Relaxed structures: monolayer TiS3 on ZrTe2

The learned potential PET-MAD placed the sheet on the contact. DFT then relaxed the sheet and the contact's outer planes.

The sheet on a slab of the contact (S24Te20Ti8Zr10), relaxed in r2SCAN+rVV10:
62
Lattice="-6.8021 0 0 -3.4011 -10.012 0 0 0 33.6014" pbc="T T F"
Te -4.535 -8.01 7.18
Te -7.936 -6.007 7.18
Te -4.535 -4.005 7.18
Te -1.134 -2.002 7.18
Te -4.535 0 7.18
Zr -9.069 -8.01 8.969
Zr -5.668 -6.007 8.969
Zr -2.267 -4.005 8.969
Zr -5.668 -2.002 8.969
Zr -2.267 0 8.969
Te -6.802 -8.01 10.749
Te -3.401 -6.007 10.749
Te -6.802 -4.005 10.749
Te -3.401 -2.002 10.749
Te 0 0 10.749
Te -4.51 -8.009 13.963
Te -7.911 -6.004 13.969
Te -4.51 -4.004 13.968
Te -1.109 -2.005 13.969
Te -4.51 0 13.963
Zr -9.032 -8.008 15.744
Zr -5.628 -6.009 15.749
Zr -5.628 -2 15.749
Zr -2.23 0 15.744
Zr -2.233 -4.004 15.754
Te -10.151 -10.01 17.529
Te -6.75 -8.01 17.529
Te -3.35 -6.013 17.539
Te -6.749 -4.005 17.53
Te -3.35 -1.996 17.539
S -5.01 -8.005 20.834
S -8.419 -5.03 20.841
S -5.029 -5.031 20.846
S -5.026 -2.994 20.845
S -1.615 -2.994 20.84
S -5.013 -0.02 20.834
S -8.432 -7.996 20.852
S -1.633 -0.029 20.852
Ti -6.723 -9.012 22.345
Ti -3.322 -9.025 22.345
Ti -6.723 -4.013 22.347
Ti -3.322 -4.013 22.342
S -6.722 -6.514 23.235
S -3.323 -6.515 23.234
S -6.722 -1.509 23.235
S -3.323 -1.509 23.234
S -8.423 -9.019 24.113
S -5.022 -9.016 24.113
S -5.02 -4.011 24.114
S -1.624 -4.011 24.113
Ti -8.424 -6.514 25.004
Ti -5.022 -6.514 25.006
Ti -5.022 -1.508 25.006
Ti -1.622 -1.508 25.004
S -6.724 -7.531 26.506
S -3.322 -7.532 26.505
S -6.723 -5.495 26.504
S -3.321 -5.496 26.506
S -6.724 -2.526 26.505
S -3.322 -2.525 26.506
S -6.723 -0.49 26.506
S -3.321 -0.489 26.505

The sheet on a slab of the contact (S54Te44Ti18Zr22), relaxed in r2SCAN+rVV10:
138
Lattice="3.4011 10.012 0 -13.6042 5.006 0 0 0 33.6829" pbc="T T F"
Te -1.855 1.365 7.188
Te 0.618 4.551 7.188
Te -3.401 5.006 7.188
Te -7.42 5.461 7.188
Te -11.44 5.916 7.188
Te -0.928 8.192 7.188
Te -4.947 8.647 7.188
Te -8.966 9.102 7.188
Te -2.473 11.832 7.188
Te -6.493 12.287 7.188
Te -10.512 12.742 7.188
Zr 0.309 2.275 8.953
Zr -3.71 2.731 8.953
Zr -7.73 3.186 8.953
Zr -1.237 5.916 8.953
Zr -5.256 6.371 8.953
Zr -9.276 6.826 8.953
Zr 1.237 9.102 8.953
Zr -2.783 9.557 8.953
Zr -6.802 10.012 8.953
Zr -10.821 10.467 8.953
Zr -8.348 13.653 8.953
Te 0 0 10.713
Te -1.546 3.641 10.713
Te -5.565 4.096 10.713
Te -9.585 4.551 10.713
Te 0.928 6.826 10.713
Te -3.092 7.281 10.713
Te -7.111 7.737 10.713
Te -11.131 8.192 10.713
Te -0.618 10.467 10.713
Te -4.638 10.922 10.713
Te -8.657 11.377 10.713
Te -1.88 1.347 13.917
Te 0.6 4.54 13.919
Te -3.419 4.991 13.92
Te -7.443 5.442 13.919
Te -11.467 5.896 13.918
Te -0.952 8.177 13.924
Te -4.971 8.635 13.92
Te -8.987 9.092 13.917
Te -2.496 11.817 13.921
Te -6.514 12.274 13.925
Te -10.534 12.729 13.926
Zr 0.273 2.258 15.672
Zr -3.739 2.71 15.678
Zr -7.759 3.163 15.687
Zr -1.266 5.895 15.684
Zr -5.293 6.351 15.675
Zr -9.317 6.809 15.669
Zr 1.195 9.082 15.684
Zr -2.822 9.541 15.683
Zr -6.833 9.997 15.683
Zr -10.848 10.449 15.684
Zr -8.385 13.63 15.689
Te -1.594 3.605 17.448
Te -5.606 4.062 17.439
Te -9.634 4.522 17.433
Te 0.88 6.788 17.443
Te -3.15 7.243 17.431
Te -7.178 7.7 17.429
Te -11.193 8.158 17.441
Te 3.339 9.984 17.435
Te -0.682 10.439 17.446
Te -4.694 10.89 17.459
Te -8.704 11.34 17.457
S -6.537 2.433 20.903
S -3.144 2.428 20.906
S 0.26 2.435 20.884
S -6.576 4.469 20.925
S -3.158 4.464 20.875
S 0.264 4.472 20.883
S -9.923 7.446 20.896
S -9.941 9.483 20.91
S -6.546 9.474 20.901
S -3.13 9.461 20.882
S 0.292 9.469 20.915
S -9.975 12.46 20.889
S -6.547 12.46 20.877
S -9.959 4.482 20.985
S -6.518 7.438 20.954
S -3.144 7.427 20.992
S 0.226 7.435 20.957
S -9.924 14.494 20.98
Ti -8.25 3.438 22.424
Ti -4.848 3.455 22.407
Ti -1.443 3.457 22.393
Ti -11.641 8.455 22.399
Ti -8.238 8.461 22.418
Ti -4.839 8.477 22.431
Ti -1.441 8.477 22.433
Ti 1.957 8.452 22.432
Ti -8.248 13.44 22.431
S -1.444 0.953 23.306
S -11.645 5.956 23.31
S -8.244 5.955 23.314
S -4.844 5.956 23.312
S -1.442 5.954 23.308
S 1.961 5.952 23.306
S -8.243 10.958 23.309
S -4.844 10.963 23.31
S -1.444 10.967 23.307
S -6.542 3.453 24.187
S -3.14 3.457 24.172
S 0.257 3.452 24.168
S -9.948 8.456 24.18
S -6.545 8.462 24.195
S -3.142 8.467 24.201
S 0.259 8.462 24.2
S -9.946 13.458 24.199
S -6.544 13.458 24.198
Ti 0.258 0.954 25.076
Ti -9.946 5.958 25.081
Ti -6.544 5.955 25.083
Ti -3.142 5.953 25.079
Ti 0.258 5.952 25.076
Ti -9.946 10.958 25.08
Ti -6.544 10.961 25.085
Ti -3.142 10.965 25.084
Ti 0.259 10.967 25.077
S -4.84 1.974 26.579
S -1.441 1.975 26.576
S -11.648 4.943 26.58
S -8.246 4.939 26.583
S -4.842 4.935 26.581
S -1.442 4.933 26.576
S -11.647 6.978 26.578
S -8.245 6.975 26.582
S -4.841 6.971 26.582
S -1.44 6.969 26.579
S 1.957 6.968 26.58
S -11.648 9.938 26.577
S -8.247 9.941 26.582
S -4.842 9.946 26.584
S -1.44 9.95 26.582
S 1.959 9.951 26.579
S -8.246 11.977 26.583
S -4.842 11.982 26.584
